Relaxed structures from a DFT study of N on O's site in amorphous In-Zn oxide (In:Zn = 1:1)

They can include metastable forms and reference structures, such as a clean host or a free molecule. Learned potentials proposed many of the starting structures, and made any amorphous part.

A periodic cell (In36NO89Zn36, charge +1), relaxed in r2SCAN:
162
Lattice="12.7925 0 0 0 12.7925 0 0 0 12.7925" pbc="T T T"
O 3.899 9.348 0.235
Zn 9.06 9.707 0.152
O 2.921 4.001 0.3
In 12.52 0.942 0.515
O 8.478 6.014 0.459
O 1.765 1.491 0.603
Zn 4.803 3.444 0.557
O 11.339 6.462 0.686
O 3.817 12.31 0.734
In 5.804 12.733 0.671
O 11.913 3.133 0.82
In 6.627 6.945 0.757
In 0.179 8.121 0.828
O 8.646 2.742 0.871
O 7.295 9.06 0.919
O 10.558 0.722 1.221
O 1.418 6.507 1.231
O 7.729 0.061 1.286
Zn 12.528 5.024 1.328
O 1.379 10.079 1.308
Zn 2.118 3.236 1.957
Zn 9.713 6.199 1.998
O 9.538 10.174 1.955
Zn 7.389 1.941 2.14
In 3.282 9.564 2.149
In 2.465 0.121 2.163
In 10.35 2.754 2.186
O 5.855 3.187 2.268
O 0.414 12.599 2.314
In 9.544 12.181 2.474
O 6.029 6.841 2.743
O 12.27 8.655 2.673
O 0.799 4.4 2.813
Zn 2.13 6.076 3.024
O 8.906 7.657 3.013
Zn 10.471 8.823 3.042
In 7.618 9.54 2.983
In 0.246 10.556 3.048
O 5.749 0.338 3.129
O 10.127 4.658 3.05
O 5.434 9.903 3.113
O 2.782 1.869 3.236
O 8.798 1.327 3.425
O 3.55 4.651 3.418
O 3.142 7.914 3.485
O 2.874 11.263 3.456
In 5.613 5.027 3.553
In 4.764 2.09 3.793
O 11.258 11.682 3.796
O 11.577 2.172 3.909
Zn 12.458 0.482 4.002
O 8.284 11.352 4.05
Zn 4.879 11.529 4.024
Zn 7.308 0.194 4.375
Zn 0.045 3.661 4.414
In 5.176 8.181 4.422
Zn 9.918 1.758 4.937
Zn 10.014 4.894 4.94
O 5.732 3.516 5.035
Zn 8.868 7.653 4.97
O 10.318 9.102 5.012
O 0.938 9.698 4.976
O 1.61 6.151 5.111
O 7.198 8.742 5.1
O 4.962 6.277 5.352
In 10.012 11.144 5.417
O 0.898 0.071 5.508
O 4.117 1.04 5.541
In 3.162 4.742 5.482
In 2.246 8.062 5.54
Zn 2.226 1.498 5.644
In 2.378 11.198 5.649
O 1.586 3.31 5.694
N 4.311 12.342 5.745
O 9.117 3.278 5.815
O 3.887 9.434 5.78
O 11.766 4.418 5.899
Zn 12.062 9.075 5.914
O 9.437 6.3 6.08
O 7.225 0.871 6.176
O 10.362 0.417 6.271
Zn 0.273 5.77 6.526
In 7.099 3.026 6.585
O 11.657 10.816 6.896
Zn 12.269 0.122 6.982
O 12.373 7.518 6.985
O 8.624 11.05 7.034
In 7.606 9.271 7.208
In 5.547 6.048 7.349
In 5.522 0.095 7.431
In 10.619 3.253 7.352
O 3.826 4.626 7.437
Zn 0.979 3.08 7.598
O 7.199 4.837 7.608
O 2.9 7.488 7.557
In 8.708 0.321 7.666
O 2.398 1.583 7.74
O 5.949 8.181 7.733
O 2.038 10.533 7.688
In 10.547 6.874 7.756
O 12.177 2.052 8.044
In 3.888 9.34 7.959
O 5.722 2.186 8.051
O 9.473 8.636 8.064
O 0.966 4.966 8.288
Zn 10.252 10.535 8.309
Zn 0.259 10.484 8.379
O 8.963 2.38 8.476
In 3.812 2.806 8.636
O 10.436 4.911 8.566
O 4.429 11.428 8.553
O 0.455 12.436 8.669
In 2.573 12.505 8.883
O 6.991 12.764 8.942
In 2.833 5.951 9.028
In 8.415 4.709 9.315
O 5.058 6.205 9.408
O 9.806 12.296 9.368
O 7.489 9.682 9.637
Zn 12.412 5.324 9.671
O 11.647 10.145 9.657
O 4.223 1.059 9.947
In 6.216 7.916 9.916
In 12.647 1.037 10.019
O 11.314 6.891 9.966
Zn 9.037 8.521 9.978
O 4.348 9.115 10.004
Zn 9.544 1.507 10.104
O 8.148 6.705 10.116
O 3.461 4.124 10.218
In 6.235 1.669 10.254
O 6.884 3.707 10.511
Zn 4.493 11 10.538
In 7.839 11.605 10.503
O 1.676 1.767 10.581
Zn 11.942 8.539 10.643
Zn 5.233 4.904 10.828
O 2.647 11.691 10.928
O 2.504 6.743 10.961
Zn 11.015 11.442 11.021
O 7.996 0.999 11.181
O 11.104 1.744 11.162
O 9.63 4.418 11.244
Zn 1.886 3.515 11.331
O 0.207 4.499 11.299
Zn 3.59 8.161 11.562
In 9.995 6.466 11.73
O 9.971 8.572 11.666
O 6.024 11.378 11.742
Zn 11.345 3.58 11.782
O 0.51 9.008 11.817
O 12.634 12.248 11.781
In 3.164 0.823 11.851
O 5.686 7.747 11.907
O 9.339 11.408 11.984
Zn 1.288 10.778 12.109
O 5.201 1.732 12.403
In 7.836 4.124 12.417
Zn 2.308 5.755 12.528
Zn 9.051 0.708 12.745
O 5.876 4.978 12.71
Zn 5.764 9.641 12.689

A periodic cell (In36NO89Zn36, charge +1), relaxed in HSE06:
162
Lattice="12.7925 0 0 0 12.7925 0 0 0 12.7925" pbc="T T T"
Zn 9.039 9.707 0.146
O 2.921 4.002 0.286
O 3.908 9.313 0.263
In 12.512 0.924 0.528
O 8.471 6.015 0.459
O 1.748 1.463 0.585
Zn 4.809 3.449 0.558
In 5.805 12.743 0.628
O 11.338 6.461 0.701
O 3.829 12.327 0.731
O 11.9 3.111 0.821
In 6.623 6.936 0.753
O 8.637 2.743 0.871
In 0.187 8.123 0.852
O 7.284 9.045 0.929
O 10.549 0.71 1.214
O 1.417 6.519 1.244
O 7.702 0.066 1.292
O 1.395 10.077 1.327
Zn 12.504 5.014 1.352
Zn 2.095 3.218 1.919
O 9.511 10.199 1.944
Zn 9.697 6.192 2.009
Zn 7.38 1.945 2.143
In 2.475 0.122 2.155
In 10.34 2.742 2.18
In 3.29 9.565 2.161
O 5.844 3.195 2.274
O 0.431 12.592 2.32
In 9.543 12.189 2.482
O 6.035 6.812 2.735
O 12.26 8.687 2.664
O 0.803 4.391 2.813
O 10.132 4.642 3.044
Zn 2.139 6.065 3.025
O 8.916 7.68 2.997
Zn 10.463 8.872 3.034
In 7.618 9.549 2.978
O 5.45 9.901 3.135
In 0.263 10.559 3.052
O 5.761 0.355 3.163
O 2.82 1.879 3.169
O 8.809 1.327 3.418
O 3.559 4.669 3.461
O 3.167 7.925 3.493
O 2.891 11.271 3.452
In 5.612 5.021 3.571
In 4.766 2.094 3.796
O 11.26 11.671 3.787
O 11.578 2.165 3.899
Zn 12.458 0.472 4.001
Zn 4.88 11.544 4.029
O 8.298 11.352 4.051
Zn 7.325 0.197 4.38
Zn 0.042 3.655 4.422
In 5.197 8.178 4.419
Zn 9.927 1.752 4.94
Zn 10.018 4.872 4.945
Zn 8.881 7.665 4.946
O 5.773 3.499 5.02
O 10.33 9.114 5.005
O 0.96 9.697 4.974
O 1.617 6.174 5.124
O 7.206 8.743 5.101
O 4.984 6.29 5.359
In 10.02 11.14 5.414
O 0.899 0.065 5.514
O 4.073 1.033 5.51
In 3.147 4.761 5.495
In 2.28 8.073 5.528
Zn 2.204 1.5 5.703
O 1.589 3.32 5.705
In 2.393 11.202 5.651
O 9.128 3.262 5.827
O 3.9 9.44 5.787
N 4.295 12.382 5.755
O 11.771 4.414 5.923
Zn 12.072 9.069 5.908
O 9.431 6.303 6.048
O 7.229 0.863 6.186
O 10.359 0.391 6.262
Zn 0.272 5.788 6.534
In 7.11 3.013 6.584
O 11.659 10.805 6.896
Zn 12.263 0.119 6.985
O 12.334 7.512 6.996
O 8.628 11.028 7.026
In 7.612 9.258 7.202
In 5.566 6.052 7.34
In 5.522 0.09 7.431
In 10.603 3.266 7.379
O 3.838 4.633 7.426
Zn 0.962 3.109 7.606
O 7.181 4.814 7.609
O 2.893 7.506 7.557
In 8.707 0.299 7.657
In 10.52 6.853 7.736
O 5.961 8.181 7.733
O 2.043 10.55 7.682
O 2.397 1.602 7.768
O 12.169 2.07 8.046
O 5.718 2.173 8.04
In 3.876 9.348 7.957
O 9.459 8.61 8.067
O 0.986 4.995 8.309
Zn 10.251 10.511 8.3
Zn 0.257 10.501 8.376
O 8.967 2.332 8.453
O 10.34 4.929 8.543
O 4.416 11.435 8.546
In 3.829 2.81 8.625
O 0.462 12.452 8.674
In 2.575 12.514 8.887
O 6.984 12.752 8.932
In 2.871 5.963 9.018
In 8.382 4.738 9.322
O 5.069 6.207 9.392
O 9.786 12.275 9.36
O 7.487 9.675 9.645
O 11.645 10.147 9.657
Zn 12.54 5.427 9.751
O 4.23 1.064 9.947
In 6.204 7.924 9.91
In 12.66 1.05 10.015
O 11.319 6.875 9.994
Zn 9.014 8.488 9.98
O 4.346 9.115 9.993
Zn 9.534 1.486 10.094
O 8.106 6.702 10.12
In 6.239 1.663 10.239
O 3.481 4.123 10.192
O 6.903 3.692 10.509
Zn 4.485 11.001 10.527
In 7.828 11.596 10.487
O 1.683 1.755 10.583
Zn 11.901 8.554 10.664
Zn 5.251 4.901 10.815
O 2.51 6.733 10.947
O 2.639 11.697 10.925
Zn 10.995 11.456 11.004
O 11.111 1.763 11.116
O 7.983 0.983 11.17
Zn 1.924 3.496 11.322
O 9.639 4.436 11.259
O 0.255 4.517 11.353
Zn 3.605 8.15 11.56
O 9.951 8.553 11.668
O 6.019 11.367 11.736
In 3.165 0.814 11.846
Zn 11.364 3.58 11.776
In 10.006 6.46 11.755
O 0.471 9.011 11.85
O 12.612 12.258 11.783
O 5.692 7.737 11.9
O 9.315 11.402 11.968
Zn 1.26 10.781 12.112
O 5.194 1.731 12.39
In 7.851 4.128 12.415
Zn 2.244 5.749 12.516
Zn 9.023 0.688 12.75
O 5.896 4.969 12.694
Zn 5.762 9.63 12.69

A periodic cell (In36NO89Zn36, net moment 1 μB), relaxed in r2SCAN:
162
Lattice="12.7925 0 0 0 12.7925 0 0 0 12.7925" pbc="T T T"
Zn 9.096 9.701 0.115
O 2.909 3.978 0.327
O 8.478 5.939 0.434
In 12.568 0.932 0.624
Zn 4.794 3.39 0.646
O 1.812 1.378 0.658
O 11.336 6.405 0.654
In 6.608 6.851 0.699
O 11.927 3.104 0.83
In 0.135 8.072 0.758
O 7.369 8.903 0.836
O 8.652 2.703 0.869
In 5.766 12.654 0.882
O 3.799 12.066 1.019
O 10.577 0.698 1.24
O 1.359 6.472 1.2
O 7.737 0.076 1.327
O 1.444 10.21 1.282
Zn 12.52 4.998 1.387
In 3.445 9.883 1.89
O 9.475 10.165 1.946
Zn 9.713 6.161 1.97
Zn 7.389 1.948 2.179
In 10.357 2.707 2.205
Zn 2.313 3.547 2.198
In 2.517 0.228 2.356
O 5.845 3.162 2.366
O 0.472 12.63 2.446
O 12.225 8.719 2.546
In 9.521 12.167 2.485
O 5.999 6.808 2.665
O 0.763 4.482 2.901
In 7.582 9.444 2.888
O 5.435 9.928 2.929
O 10.162 4.627 3.032
Zn 2.145 6.413 3.028
O 8.954 7.602 3.003
Zn 10.451 8.839 3.045
In 0.277 10.552 3.019
O 3.155 8.117 3.062
O 5.761 0.307 3.201
O 2.896 2.022 3.283
O 8.813 1.327 3.439
O 3.488 4.853 3.358
In 5.594 5.031 3.539
O 3.02 11.443 3.741
O 11.241 11.687 3.796
In 4.841 2.028 4.006
O 11.574 2.135 3.95
Zn 12.456 0.444 4.125
O 8.284 11.295 4.072
In 4.917 8.185 4.208
Zn 4.974 11.449 4.151
Zn 7.323 0.123 4.431
Zn 0.055 3.591 4.418
O 7.082 8.573 4.844
Zn 10.079 4.916 4.916
O 0.829 9.775 4.918
Zn 9.878 1.777 4.973
Zn 8.823 7.636 4.978
O 10.251 9.13 5.002
O 5.717 3.612 5.087
O 1.625 6.352 5.129
O 4.898 6.335 5.283
In 3.112 4.866 5.445
In 10.015 11.187 5.432
O 0.929 0.105 5.638
O 4.131 0.969 5.654
O 1.609 3.358 5.684
Zn 2.315 1.535 5.785
O 9.14 3.356 5.811
O 3.729 9.364 5.751
In 2.308 11.172 5.778
O 11.786 4.363 5.915
Zn 11.981 9.161 5.875
N 5.85 11.303 5.885
O 9.597 6.357 6.046
O 7.287 1.033 6.126
In 1.895 8.175 6.087
O 10.332 0.456 6.322
Zn 0.209 5.76 6.441
In 7.136 3.152 6.59
In 7.092 9.734 6.588
O 12.451 7.581 6.917
O 11.608 10.858 6.939
Zn 12.238 0.131 7.041
O 8.638 11.033 7.048
In 5.401 0.186 7.161
In 5.45 6.221 7.297
In 10.595 3.256 7.377
O 3.817 4.697 7.401
O 1.732 9.855 7.505
Zn 0.929 3.173 7.594
O 7.146 4.983 7.582
In 8.595 0.301 7.662
O 3.153 7.411 7.659
O 5.998 8.369 7.731
O 3.667 11.703 7.674
O 2.354 1.81 7.836
In 10.56 6.976 7.79
In 3.889 9.435 7.943
O 5.759 2.234 8.026
O 12.161 2.055 8.085
O 9.439 8.659 8.183
O 0.945 5.052 8.251
Zn 10.16 10.489 8.321
Zn 0.212 10.466 8.434
O 8.884 2.409 8.453
O 10.421 4.956 8.539
In 3.898 2.94 8.581
O 0.53 12.406 8.693
O 6.806 12.662 8.879
In 2.569 0.053 9.073
In 2.826 5.927 9.075
In 8.384 4.765 9.278
O 5.096 6.236 9.398
O 9.666 12.31 9.382
Zn 12.384 5.311 9.652
O 11.588 10.229 9.708
In 6.271 7.936 9.845
O 4.399 9.311 9.943
In 12.6 1.015 10.048
O 4.225 1.15 10.001
O 11.36 6.91 9.957
Zn 9.029 8.555 10.034
Zn 9.489 1.536 10.072
In 6.256 1.649 10.111
O 3.471 4.147 10.236
O 8.171 6.694 10.174
O 6.87 3.7 10.471
O 7.442 9.596 10.47
O 1.665 1.686 10.62
In 7.743 11.672 10.564
Zn 11.9 8.594 10.653
Zn 5.27 4.949 10.837
O 2.484 6.745 10.987
Zn 10.93 11.5 11.044
O 2.579 11.791 11.016
O 11.032 1.732 11.133
O 7.941 1.042 11.169
O 0.204 4.396 11.211
O 9.642 4.386 11.206
Zn 4.209 10.825 11.189
Zn 1.9 3.472 11.329
Zn 3.676 8.096 11.471
In 9.982 6.441 11.706
O 10.066 8.549 11.708
Zn 11.344 3.545 11.795
O 5.634 7.591 11.827
O 0.504 9.051 11.812
O 12.562 12.29 11.819
O 5.968 11.501 11.859
In 3.194 0.844 11.981
O 9.299 11.476 12.037
Zn 1.152 10.856 12.17
In 7.856 4.056 12.373
Zn 6.088 9.556 12.38
O 5.077 1.624 12.634
Zn 2.336 5.731 12.551
O 5.881 4.873 12.72
O 4.046 9.504 12.723
Zn 9.033 0.708 12.755

A periodic cell (In36NO89Zn36, net moment 1 μB), relaxed in HSE06:
162
Lattice="12.7925 0 0 0 12.7925 0 0 0 12.7925" pbc="T T T"
Zn 9.066 9.699 0.106
O 2.903 3.986 0.329
O 8.461 5.936 0.435
In 12.554 0.914 0.642
O 1.801 1.305 0.62
Zn 4.789 3.395 0.642
O 11.308 6.375 0.669
In 6.591 6.832 0.681
O 11.908 3.071 0.84
In 0.026 8 0.757
O 7.345 8.882 0.833
O 8.637 2.697 0.869
In 5.765 12.652 0.869
O 3.835 12.028 1.07
O 10.56 0.681 1.234
O 1.315 6.474 1.214
O 7.716 0.072 1.341
O 1.49 10.331 1.315
Zn 12.485 4.958 1.431
In 3.456 9.882 1.868
O 9.428 10.182 1.938
Zn 9.669 6.141 1.99
Zn 7.373 1.956 2.184
In 10.338 2.687 2.208
Zn 2.317 3.559 2.209
In 2.507 0.208 2.337
O 5.832 3.18 2.362
O 12.203 8.783 2.499
In 9.512 12.169 2.497
O 0.461 12.658 2.467
O 5.993 6.785 2.643
O 0.758 4.464 2.921
In 7.573 9.438 2.875
O 5.436 9.92 2.927
O 10.163 4.607 3.034
Zn 2.165 6.429 3.007
O 8.962 7.624 2.994
O 3.172 8.13 3.042
Zn 10.439 8.89 3.044
In 0.289 10.57 3.014
O 5.774 0.338 3.215
O 2.918 2.005 3.233
O 8.82 1.339 3.432
O 3.486 4.863 3.378
In 5.588 5.029 3.537
O 3.013 11.485 3.782
O 11.233 11.677 3.791
In 4.833 2.041 3.997
O 11.562 2.136 3.957
Zn 12.441 0.442 4.14
O 8.292 11.301 4.08
Zn 4.967 11.466 4.117
In 4.917 8.185 4.192
Zn 7.335 0.137 4.423
Zn 0.047 3.584 4.446
O 7.081 8.584 4.832
Zn 10.092 4.896 4.934
O 0.831 9.767 4.903
Zn 9.877 1.771 4.986
Zn 8.838 7.657 4.964
O 10.265 9.143 4.999
O 5.765 3.609 5.054
O 1.629 6.368 5.145
O 4.903 6.348 5.271
In 3.1 4.885 5.445
In 10.017 11.182 5.433
O 0.927 0.107 5.652
O 4.15 1.049 5.683
O 1.62 3.368 5.697
O 3.731 9.359 5.744
Zn 2.313 1.532 5.814
O 9.156 3.345 5.835
In 2.292 11.166 5.772
Zn 11.988 9.152 5.882
N 5.832 11.319 5.872
O 11.798 4.36 5.966
O 9.624 6.376 6.016
O 7.3 1.025 6.132
In 1.912 8.184 6.079
O 10.329 0.422 6.31
Zn 0.223 5.769 6.468
In 7.148 3.143 6.569
In 7.061 9.756 6.554
O 12.444 7.575 6.939
O 11.613 10.853 6.94
O 8.633 10.999 7.041
Zn 12.235 0.14 7.051
In 5.405 0.196 7.141
In 5.469 6.236 7.267
In 10.578 3.273 7.428
O 3.839 4.705 7.377
O 1.739 9.859 7.485
Zn 0.916 3.182 7.6
O 7.122 4.974 7.556
In 8.602 0.273 7.654
O 3.159 7.423 7.65
O 6.009 8.382 7.716
O 3.67 11.715 7.667
In 10.565 6.941 7.788
O 2.359 1.829 7.855
In 3.884 9.441 7.925
O 5.771 2.242 8.007
O 12.153 2.063 8.087
O 9.502 8.627 8.228
O 0.982 5.061 8.296
Zn 10.174 10.467 8.317
O 8.893 2.338 8.439
Zn 0.22 10.487 8.425
In 3.919 2.947 8.55
O 10.273 4.98 8.511
O 0.558 12.42 8.694
O 6.805 12.65 8.858
In 2.597 0.069 9.068
In 2.893 5.929 9.052
In 8.325 4.811 9.267
O 5.122 6.238 9.369
O 9.649 12.278 9.38
O 11.611 10.235 9.716
Zn 12.646 5.473 9.817
In 6.244 7.956 9.836
O 4.385 9.298 9.918
O 4.258 1.161 9.994
In 6.292 1.651 10.044
O 11.399 6.877 10.002
Zn 9.003 8.532 10.047
In 12.632 1.003 10.053
Zn 9.504 1.507 10.073
O 3.514 4.142 10.205
O 8.132 6.696 10.2
O 6.903 3.691 10.457
O 7.427 9.594 10.456
O 1.689 1.678 10.607
In 7.722 11.664 10.554
Zn 11.875 8.608 10.666
Zn 5.293 4.946 10.822
O 2.453 6.725 10.945
Zn 10.911 11.502 11.035
O 2.586 11.795 11.008
O 11.076 1.785 11.072
O 7.932 1.027 11.152
O 9.671 4.397 11.236
Zn 4.198 10.802 11.18
Zn 1.986 3.426 11.341
O 0.327 4.473 11.368
Zn 3.66 8.064 11.457
In 9.968 6.429 11.712
O 10.053 8.524 11.72
Zn 11.393 3.569 11.794
O 5.615 7.57 11.814
O 12.54 12.303 11.817
O 0.452 9.048 11.884
O 5.96 11.484 11.859
In 3.206 0.819 11.969
O 9.272 11.465 12.021
Zn 1.129 10.861 12.203
In 7.88 4.053 12.365
Zn 6.063 9.537 12.384
Zn 2.154 5.695 12.501
O 5.035 1.603 12.674
O 5.907 4.85 12.696
O 4.026 9.48 12.704
Zn 8.993 0.689 12.765

A periodic cell (In36NO89Zn36, charge -1), relaxed in r2SCAN:
162
Lattice="12.7925 0 0 0 12.7925 0 0 0 12.7925" pbc="T T T"
Zn 9.109 9.713 0.116
O 2.91 3.982 0.312
O 8.471 5.927 0.44
In 12.585 0.929 0.635
O 1.83 1.371 0.675
Zn 4.804 3.399 0.658
O 11.329 6.41 0.655
In 6.613 6.862 0.673
O 11.913 3.102 0.845
In 0.115 8.068 0.762
O 7.36 8.922 0.845
O 8.582 2.649 0.889
In 5.785 12.64 0.92
O 3.82 12.033 1.088
O 10.602 0.664 1.187
O 1.345 6.471 1.185
O 1.447 10.221 1.279
O 7.785 12.725 1.274
Zn 12.472 4.99 1.431
In 3.453 9.879 1.855
O 9.529 10.156 1.929
Zn 9.704 6.176 1.973
In 10.33 2.68 2.215
Zn 2.322 3.552 2.189
Zn 7.361 1.831 2.277
In 2.533 0.231 2.39
O 5.852 3.23 2.353
In 9.532 12.176 2.485
O 0.483 12.643 2.46
O 6.003 6.802 2.638
O 12.255 8.711 2.57
O 0.777 4.494 2.906
In 7.603 9.475 2.888
O 10.234 4.648 3.002
Zn 2.123 6.402 3.013
O 8.96 7.614 3.009
O 3.144 8.108 3.028
O 5.396 9.916 2.961
In 0.304 10.559 3.033
O 5.943 0.51 3.11
Zn 10.47 8.845 3.054
O 8.954 1.372 3.336
O 2.91 2.037 3.288
O 3.488 4.874 3.34
In 5.604 5.016 3.508
O 2.896 11.441 3.808
O 11.269 11.676 3.804
In 4.867 2.037 4.006
O 11.575 2.156 3.985
O 8.345 11.271 4.036
Zn 12.429 0.466 4.121
In 4.937 8.104 4.132
Zn 0.055 3.589 4.418
Zn 4.688 11.045 4.475
Zn 7.01 12.541 4.618
O 7.078 8.582 4.828
Zn 10.109 4.926 4.89
O 0.801 9.765 4.943
Zn 9.786 1.741 4.984
Zn 8.815 7.655 4.99
O 10.257 9.127 5.01
O 5.699 3.642 5.097
O 1.64 6.353 5.123
O 4.913 6.325 5.268
In 3.136 4.861 5.426
In 10.031 11.191 5.432
O 0.89 0.16 5.666
O 4.133 1.052 5.679
O 1.613 3.382 5.688
O 3.722 9.378 5.699
Zn 2.312 1.561 5.788
O 9.156 3.389 5.789
N 5.92 11.411 5.848
O 11.801 4.383 5.923
Zn 11.965 9.141 5.905
In 2.163 11.217 5.862
O 9.611 6.362 6.031
O 7.379 1.088 6.081
In 1.913 8.182 6.055
O 10.341 0.461 6.332
Zn 0.234 5.767 6.44
In 7.041 9.813 6.54
In 7.144 3.151 6.568
O 12.46 7.572 6.937
O 11.626 10.861 6.947
In 5.377 0.169 7.147
Zn 12.209 0.165 7.067
O 8.668 11.015 7.056
In 5.47 6.232 7.28
In 10.593 3.264 7.356
O 3.828 4.714 7.39
O 1.724 9.84 7.518
In 8.576 0.294 7.64
Zn 0.927 3.194 7.595
O 7.147 4.976 7.584
O 3.177 7.432 7.632
O 6.013 8.383 7.703
O 3.603 11.73 7.684
In 10.567 6.956 7.792
O 2.345 1.834 7.851
In 3.913 9.463 7.898
O 5.764 2.221 8.015
O 12.16 2.08 8.096
O 9.489 8.647 8.212
O 0.959 5.068 8.257
Zn 10.168 10.492 8.324
O 8.883 2.441 8.456
O 10.429 4.95 8.547
Zn 0.211 10.473 8.452
In 3.915 2.952 8.557
O 0.524 12.418 8.699
O 6.8 12.65 8.875
In 2.56 0.088 9.103
In 2.84 5.945 9.052
In 8.388 4.737 9.282
O 5.101 6.245 9.384
O 9.676 12.335 9.359
Zn 12.391 5.303 9.655
O 11.592 10.231 9.72
In 6.28 7.946 9.814
O 4.403 9.322 9.907
O 4.231 1.171 10.018
O 11.368 6.894 9.981
Zn 9.031 8.549 10.041
In 12.598 1.034 10.053
Zn 9.493 1.533 10.053
In 6.267 1.644 10.088
O 3.477 4.156 10.213
O 8.172 6.681 10.165
O 6.863 3.692 10.475
O 7.441 9.597 10.467
O 1.671 1.679 10.634
In 7.747 11.677 10.558
Zn 11.885 8.59 10.661
Zn 5.274 4.951 10.819
O 2.491 6.748 10.971
Zn 10.95 11.516 11.045
O 2.591 11.801 11.037
O 11.026 1.74 11.126
O 7.945 1.041 11.156
O 0.208 4.371 11.202
O 9.629 4.369 11.226
Zn 4.223 10.83 11.158
Zn 1.92 3.476 11.313
Zn 3.69 8.098 11.442
In 9.974 6.423 11.705
O 10.057 8.53 11.717
Zn 11.342 3.541 11.809
O 5.65 7.613 11.802
O 0.49 9.055 11.821
O 5.961 11.515 11.849
O 12.582 12.301 11.808
In 3.211 0.848 12
O 9.31 11.452 11.993
Zn 1.155 10.858 12.173
In 7.838 4.026 12.399
Zn 6.107 9.572 12.354
Zn 2.316 5.733 12.537
O 5.07 1.611 12.682
O 5.871 4.891 12.698
O 4.049 9.506 12.69
Zn 9.024 0.71 12.755

A periodic cell (In36NO89Zn36, charge -1), relaxed in HSE06:
162
Lattice="12.7925 0 0 0 12.7925 0 0 0 12.7925" pbc="T T T"
Zn 9.075 9.71 0.108
O 2.9 3.983 0.307
O 8.452 5.925 0.442
In 12.572 0.91 0.649
O 1.819 1.283 0.637
Zn 4.793 3.404 0.648
O 11.296 6.387 0.671
In 6.594 6.842 0.653
In 0.01 8.006 0.768
O 7.332 8.902 0.846
O 8.573 2.65 0.892
O 11.904 3.074 0.856
In 5.782 12.638 0.928
O 10.586 0.649 1.178
O 1.299 6.481 1.198
O 3.857 11.988 1.151
O 1.495 10.337 1.318
O 7.768 12.717 1.285
Zn 12.401 4.959 1.521
In 3.465 9.859 1.83
O 9.486 10.174 1.919
Zn 9.66 6.165 1.989
In 10.322 2.661 2.214
Zn 2.323 3.561 2.191
Zn 7.352 1.846 2.285
O 5.835 3.245 2.342
In 2.523 0.204 2.376
O 12.234 8.774 2.532
In 9.519 12.181 2.493
O 0.471 12.671 2.483
O 5.996 6.775 2.616
O 0.779 4.484 2.934
In 7.596 9.477 2.878
O 10.272 4.642 2.991
Zn 2.14 6.407 2.983
O 8.965 7.638 2.998
O 3.158 8.113 3.021
O 5.392 9.898 2.958
In 0.311 10.58 3.031
O 5.955 0.54 3.118
Zn 10.457 8.899 3.055
O 2.93 2.019 3.237
O 8.96 1.377 3.332
O 3.485 4.879 3.359
In 5.596 5.007 3.502
O 11.258 11.67 3.798
O 2.88 11.5 3.88
In 4.859 2.046 3.994
O 11.566 2.165 3.991
O 8.348 11.267 4.04
Zn 12.409 0.469 4.135
In 4.954 8.089 4.104
Zn 0.053 3.584 4.452
Zn 4.668 11.018 4.476
Zn 7.011 12.546 4.613
O 7.08 8.591 4.817
Zn 10.134 4.907 4.903
O 0.805 9.758 4.93
Zn 9.786 1.736 4.994
Zn 8.83 7.674 4.972
O 10.272 9.139 5.009
O 5.758 3.631 5.058
O 1.638 6.372 5.139
O 4.921 6.33 5.253
In 3.118 4.885 5.424
In 10.033 11.185 5.433
O 0.879 0.177 5.685
O 4.155 1.136 5.711
O 1.627 3.393 5.704
O 3.749 9.369 5.685
Zn 2.315 1.562 5.816
O 9.178 3.381 5.806
N 5.909 11.421 5.839
Zn 11.976 9.128 5.913
In 2.126 11.233 5.869
O 11.819 4.386 5.978
O 9.628 6.374 5.995
In 1.956 8.203 6.015
O 7.4 1.08 6.087
O 10.339 0.427 6.317
In 7.162 3.141 6.544
Zn 0.247 5.788 6.476
In 7.022 9.832 6.511
O 11.634 10.853 6.946
O 12.433 7.566 6.97
In 5.385 0.173 7.124
Zn 12.199 0.182 7.079
O 8.667 10.988 7.05
In 5.491 6.248 7.248
In 10.576 3.286 7.405
O 3.851 4.723 7.36
O 1.735 9.842 7.488
In 8.588 0.274 7.638
Zn 0.913 3.204 7.602
O 7.121 4.963 7.556
O 3.187 7.444 7.608
O 6.025 8.395 7.689
O 3.603 11.744 7.675
In 10.555 6.924 7.782
O 2.35 1.856 7.871
In 3.912 9.471 7.875
O 5.782 2.221 7.996
O 12.151 2.089 8.098
O 1 5.078 8.301
O 9.534 8.618 8.254
Zn 10.181 10.469 8.315
O 8.893 2.371 8.44
Zn 0.22 10.488 8.438
In 3.942 2.957 8.513
O 10.271 4.98 8.517
O 0.554 12.427 8.696
O 6.805 12.639 8.861
In 2.91 5.95 9.022
In 2.589 0.106 9.1
In 8.326 4.782 9.27
O 5.126 6.247 9.353
O 9.675 12.313 9.36
O 11.613 10.231 9.721
Zn 12.679 5.493 9.826
In 6.245 7.968 9.805
O 4.383 9.305 9.88
O 4.263 1.179 10.014
In 6.302 1.646 10.027
O 11.405 6.86 10.034
In 12.627 1.011 10.056
Zn 9.516 1.516 10.06
Zn 8.995 8.527 10.054
O 3.527 4.147 10.172
O 8.13 6.683 10.193
O 6.898 3.683 10.461
O 7.418 9.596 10.456
O 1.692 1.663 10.62
In 7.722 11.672 10.556
Zn 11.855 8.605 10.677
Zn 5.297 4.947 10.804
O 2.445 6.723 10.918
Zn 10.924 11.514 11.025
O 2.597 11.8 11.028
O 7.942 1.032 11.14
O 11.084 1.812 11.066
Zn 4.211 10.8 11.147
Zn 2.029 3.416 11.313
O 9.666 4.379 11.261
O 0.366 4.478 11.371
Zn 3.663 8.052 11.432
In 9.958 6.414 11.71
O 10.037 8.508 11.726
Zn 11.414 3.581 11.811
O 5.625 7.59 11.79
O 12.554 12.309 11.803
O 0.432 9.058 11.895
O 5.946 11.498 11.856
In 3.227 0.815 11.991
O 9.281 11.439 11.975
Zn 1.132 10.864 12.206
In 7.865 4.025 12.39
Zn 6.08 9.553 12.357
Zn 2.052 5.671 12.46
O 5.03 1.585 12.724
O 5.9 4.867 12.674
O 4.022 9.473 12.669
Zn 8.986 0.698 12.765
